Relaxed structures from a DFT study of chd adsorbed on Co(0001)

They can include metastable forms and reference structures, such as a clean host or a free molecule. Learned potentials proposed many of the starting structures, and made any amorphous part.

A slab (C6Co64H8, net moment 103 μB), relaxed in rev-vdW-DF2 with the first 32 atoms held:
78
Lattice="9.913 0 0 -4.9565 8.5849 0 0 0 22.5" pbc="T T F"
Co 0 1.431 6
Co 2.478 1.431 6
Co 4.957 1.431 6
Co 7.435 1.431 6
Co -1.239 3.577 6
Co 1.239 3.577 6
Co 3.717 3.577 6
Co 6.196 3.577 6
Co -2.478 5.723 6
Co 0 5.723 6
Co 2.478 5.723 6
Co 4.957 5.723 6
Co -3.717 7.87 6
Co -1.239 7.87 6
Co 1.239 7.87 6
Co 3.717 7.87 6
Co 1.239 0.715 8.001
Co 3.717 0.715 8.001
Co 6.196 0.715 8.001
Co 8.674 0.715 8.001
Co 0 2.862 8.001
Co 2.478 2.862 8.001
Co 4.957 2.862 8.001
Co 7.435 2.862 8.001
Co -1.239 5.008 8.001
Co 1.239 5.008 8.001
Co 3.717 5.008 8.001
Co 6.196 5.008 8.001
Co -2.478 7.154 8.001
Co 0 7.154 8.001
Co 2.478 7.154 8.001
Co 4.957 7.154 8.001
Co 0.009 1.435 10.04
Co 2.484 1.427 10.032
Co 4.96 1.437 10.036
Co 7.439 1.447 10.039
Co 1.242 3.569 10.038
Co 3.726 3.569 10.043
Co 6.202 3.583 10.048
Co -0.014 5.71 10.042
Co 2.485 5.725 10.019
Co 4.969 5.719 10.036
Co -3.708 7.869 10.026
Co -1.231 7.867 10.031
Co 1.244 7.864 10.028
Co 3.722 7.87 10.027
Co -1.246 3.575 10.067
Co -2.463 5.697 10.074
Co 6.196 0.682 11.95
Co 1.282 5.026 11.943
Co 1.252 0.71 11.974
Co 3.72 0.714 11.971
Co 8.674 0.697 11.952
Co 4.953 2.845 12.012
Co 0.034 2.858 12.01
Co 2.493 2.853 11.972
Co 3.692 5.014 11.953
Co 6.159 5.02 12.021
Co -2.462 7.166 11.953
Co 0.008 7.157 11.966
Co 2.486 7.156 11.972
Co 4.953 7.174 11.952
Co 7.418 2.84 12.053
Co -1.176 5.027 12.101
H 5.862 5.691 13.651
C 6.393 3.477 13.917
C -1.041 3.622 13.861
C 7.669 2.813 14.017
H -0.066 3.1 14.025
C -1.099 5.04 14.131
H 5.528 2.853 14.205
H 7.749 1.796 14.413
C 6.293 4.921 14.398
H -0.154 5.504 14.435
C -2.306 5.5 14.922
H -2.363 6.601 14.94
H 5.499 4.973 15.163
H -2.167 5.167 15.971

A slab (C6Co64H8, net moment 102.9 μB), relaxed in rev-vdW-DF2 with the first 32 atoms held:
78
Lattice="9.913 0 0 -4.9565 8.5849 0 0 0 22.5" pbc="T T F"
Co 0 1.431 6
Co 2.478 1.431 6
Co 4.957 1.431 6
Co 7.435 1.431 6
Co -1.239 3.577 6
Co 1.239 3.577 6
Co 3.717 3.577 6
Co 6.196 3.577 6
Co -2.478 5.723 6
Co 0 5.723 6
Co 2.478 5.723 6
Co 4.957 5.723 6
Co -3.717 7.87 6
Co -1.239 7.87 6
Co 1.239 7.87 6
Co 3.717 7.87 6
Co 1.239 0.715 8.001
Co 3.717 0.715 8.001
Co 6.196 0.715 8.001
Co 8.674 0.715 8.001
Co 0 2.862 8.001
Co 2.478 2.862 8.001
Co 4.957 2.862 8.001
Co 7.435 2.862 8.001
Co -1.239 5.008 8.001
Co 1.239 5.008 8.001
Co 3.717 5.008 8.001
Co 6.196 5.008 8.001
Co -2.478 7.154 8.001
Co 0 7.154 8.001
Co 2.478 7.154 8.001
Co 4.957 7.154 8.001
Co 4.956 1.434 10.032
Co 7.453 1.423 10.046
Co -1.236 3.564 10.039
Co 1.239 3.57 10.034
Co 3.722 3.577 10.033
Co 6.202 3.572 10.041
Co -2.473 5.715 10.021
Co 0.006 5.72 10.025
Co 2.487 5.725 10.031
Co 4.961 5.725 10.037
Co -3.712 7.876 10.04
Co -1.227 7.869 10.022
Co 1.246 7.867 10.021
Co 0.008 1.416 10.084
Co 2.462 1.417 10.051
Co 3.733 7.882 10.054
Co 6.159 0.704 11.949
Co -2.434 7.129 11.936
Co 3.726 0.712 11.97
Co 0.013 2.905 11.987
Co 2.497 2.859 11.96
Co 4.95 2.865 11.98
Co 7.414 2.855 11.99
Co -1.241 5.027 11.954
Co 1.257 5.028 11.958
Co 3.716 5.006 11.974
Co 6.204 5.002 11.967
Co 0.01 7.148 11.966
Co 4.981 7.143 11.999
Co 2.471 7.155 11.957
Co 1.287 0.689 12.104
Co 8.636 0.761 12.093
H 0.181 3.406 13.737
C -4.768 8.348 13.857
C 8.76 0.306 14.036
C 8.593 1.728 14.021
H 5.252 7.243 13.992
C 1.34 0.588 14.134
H 7.601 2.091 14.323
H 2.252 0.049 14.417
H 3.001 8.226 14.372
C -0.162 2.609 14.479
C 1.07 1.835 14.949
H 1.95 2.498 14.95
H -0.535 3.268 15.284
H 0.906 1.516 15.998

A slab (C6Co64H8, net moment 102.9 μB), relaxed in rev-vdW-DF2 with the first 32 atoms held:
78
Lattice="9.913 0 0 -4.9565 8.5849 0 0 0 22.5" pbc="T T F"
Co 0 1.431 6
Co 2.478 1.431 6
Co 4.957 1.431 6
Co 7.435 1.431 6
Co -1.239 3.577 6
Co 1.239 3.577 6
Co 3.717 3.577 6
Co 6.196 3.577 6
Co -2.478 5.723 6
Co 0 5.723 6
Co 2.478 5.723 6
Co 4.957 5.723 6
Co -3.717 7.87 6
Co -1.239 7.87 6
Co 1.239 7.87 6
Co 3.717 7.87 6
Co 1.239 0.715 8.001
Co 3.717 0.715 8.001
Co 6.196 0.715 8.001
Co 8.674 0.715 8.001
Co 0 2.862 8.001
Co 2.478 2.862 8.001
Co 4.957 2.862 8.001
Co 7.435 2.862 8.001
Co -1.239 5.008 8.001
Co 1.239 5.008 8.001
Co 3.717 5.008 8.001
Co 6.196 5.008 8.001
Co -2.478 7.154 8.001
Co 0 7.154 8.001
Co 2.478 7.154 8.001
Co 4.957 7.154 8.001
Co 0.005 1.423 10.033
Co 2.483 1.43 10.033
Co 7.435 1.428 10.044
Co -1.25 3.563 10.041
Co 1.249 3.578 10.029
Co 3.744 3.565 10.044
Co -2.481 5.719 10.041
Co 0.001 5.718 10.029
Co 2.477 5.723 10.02
Co 4.969 5.718 10.035
Co -3.709 7.867 10.032
Co -1.237 7.871 10.029
Co 1.24 7.874 10.03
Co 3.726 7.873 10.039
Co 4.973 1.452 10.069
Co 6.211 3.561 10.074
Co 0.04 2.87 11.95
Co 3.679 5.034 11.939
Co 1.249 0.71 11.972
Co 3.708 0.718 11.96
Co 6.201 0.68 11.993
Co 8.701 0.724 11.999
Co 2.477 2.864 11.968
Co -1.221 5.008 11.956
Co 1.236 5.011 11.974
Co 6.175 5.034 12.01
Co -0.011 7.139 11.956
Co 2.487 7.136 11.954
Co -2.472 7.16 11.974
Co 4.958 7.168 11.968
Co 7.479 2.843 12.078
Co 4.917 2.901 12.107
H 5.963 0.135 13.716
C 5.992 3.783 13.862
C 7.487 1.802 13.991
C 7.332 3.227 14.03
H 5.893 4.887 14.009
C 4.84 2.962 14.14
H 8.479 1.43 14.289
H 3.928 3.499 14.427
H -1.778 3.877 14.392
C 6.327 0.927 14.458
H 4.221 1.051 14.949
C 5.107 1.707 14.944
H 6.706 0.259 15.253
H 5.281 2.018 15.995

A slab (C6Co64H8, net moment 103.5 μB), relaxed in rev-vdW-DF2 with the first 32 atoms held:
78
Lattice="9.913 0 0 -4.9565 8.5849 0 0 0 22.5" pbc="T T F"
Co 0 1.431 6
Co 2.478 1.431 6
Co 4.957 1.431 6
Co 7.435 1.431 6
Co -1.239 3.577 6
Co 1.239 3.577 6
Co 3.717 3.577 6
Co 6.196 3.577 6
Co -2.478 5.723 6
Co 0 5.723 6
Co 2.478 5.723 6
Co 4.957 5.723 6
Co -3.717 7.87 6
Co -1.239 7.87 6
Co 1.239 7.87 6
Co 3.717 7.87 6
Co 1.239 0.715 8.001
Co 3.717 0.715 8.001
Co 6.196 0.715 8.001
Co 8.674 0.715 8.001
Co 0 2.862 8.001
Co 2.478 2.862 8.001
Co 4.957 2.862 8.001
Co 7.435 2.862 8.001
Co -1.239 5.008 8.001
Co 1.239 5.008 8.001
Co 3.717 5.008 8.001
Co 6.196 5.008 8.001
Co -2.478 7.154 8.001
Co 0 7.154 8.001
Co 2.478 7.154 8.001
Co 4.957 7.154 8.001
Co 0.007 1.426 10.021
Co 2.483 1.429 10.032
Co 7.443 1.427 10.033
Co -1.239 3.566 10.041
Co 1.251 3.569 10.04
Co -2.473 5.717 10.032
Co 0.005 5.715 10.029
Co 2.483 5.717 10.033
Co 4.962 5.708 10.041
Co -3.711 7.86 10.023
Co -1.23 7.87 10.03
Co 1.241 7.868 10.03
Co 3.723 7.859 10.023
Co 4.963 1.455 10.066
Co 3.727 3.566 10.073
Co 6.198 3.564 10.074
Co 1.226 0.691 11.951
Co 3.72 0.692 11.963
Co 6.204 0.692 11.963
Co 8.699 0.691 11.951
Co 0.005 2.847 11.961
Co 2.467 2.814 12.016
Co 7.455 2.81 12.02
Co -1.217 5.003 11.963
Co 1.226 5.005 11.964
Co 3.688 5.05 11.99
Co 6.233 5.05 11.99
Co 0.003 7.137 11.967
Co -2.468 7.163 11.962
Co 2.476 7.163 11.962
Co 4.962 7.164 11.958
Co 4.961 2.931 12.237
C 3.595 2.614 13.921
C 6.331 2.609 13.921
C 4.248 3.899 13.921
C 5.682 3.897 13.919
H 2.479 2.678 14.004
H 7.448 2.674 14.007
H 3.676 4.848 14.036
H 6.255 4.845 14.034
H 3.808 0.513 14.412
H 6.117 0.512 14.424
C 4.189 1.491 14.765
C 5.735 1.492 14.77
H 3.81 1.603 15.799
H 6.107 1.612 15.804

A slab (C6Co64H8, net moment 103.1 μB), relaxed in rev-vdW-DF2 with the first 32 atoms held:
78
Lattice="9.913 0 0 -4.9565 8.5849 0 0 0 22.5" pbc="T T F"
Co 0 1.431 6
Co 2.478 1.431 6
Co 4.957 1.431 6
Co 7.435 1.431 6
Co -1.239 3.577 6
Co 1.239 3.577 6
Co 3.717 3.577 6
Co 6.196 3.577 6
Co -2.478 5.723 6
Co 0 5.723 6
Co 2.478 5.723 6
Co 4.957 5.723 6
Co -3.717 7.87 6
Co -1.239 7.87 6
Co 1.239 7.87 6
Co 3.717 7.87 6
Co 1.239 0.715 8.001
Co 3.717 0.715 8.001
Co 6.196 0.715 8.001
Co 8.674 0.715 8.001
Co 0 2.862 8.001
Co 2.478 2.862 8.001
Co 4.957 2.862 8.001
Co 7.435 2.862 8.001
Co -1.239 5.008 8.001
Co 1.239 5.008 8.001
Co 3.717 5.008 8.001
Co 6.196 5.008 8.001
Co -2.478 7.154 8.001
Co 0 7.154 8.001
Co 2.478 7.154 8.001
Co 4.957 7.154 8.001
Co 0.011 1.427 10.034
Co 2.477 1.426 10.039
Co 4.963 1.421 10.019
Co 7.437 1.428 10.031
Co -1.234 3.57 10.033
Co 1.244 3.574 10.032
Co 3.721 3.582 10.034
Co 6.201 3.596 10.043
Co 0.006 5.715 10.029
Co 2.49 5.715 10.043
Co -3.708 7.86 10.044
Co -1.237 7.859 10.031
Co 1.25 7.864 10.031
Co 3.741 7.857 10.044
Co -2.496 5.716 10.069
Co 4.971 5.735 10.076
Co 4.958 2.81 11.937
Co 1.224 0.729 11.998
Co 3.734 0.725 11.954
Co 6.199 0.705 11.976
Co 8.652 0.738 11.951
Co 2.472 2.85 11.968
Co 0.005 2.863 11.972
Co 7.439 2.852 11.97
Co -1.229 4.991 11.961
Co 1.239 5 11.975
Co 3.713 4.972 12.01
Co 0.023 7.145 11.958
Co -2.447 7.171 11.994
Co 2.472 7.162 11.958
Co 6.189 4.945 12.109
Co 4.954 7.198 12.08
H -1.854 7.237 13.708
C 4.899 5.423 13.872
H 3.997 4.781 14.018
C 4.702 6.859 14.033
C -4.061 7.715 13.998
C 6.191 4.844 14.144
H 0.715 0.172 14.298
H 6.19 3.785 14.43
H 3.735 7.224 14.392
C -2.718 7.156 14.456
H -1.758 5.277 14.945
C -2.772 5.709 14.944
H -2.325 7.822 15.245
H -3.125 5.704 15.996
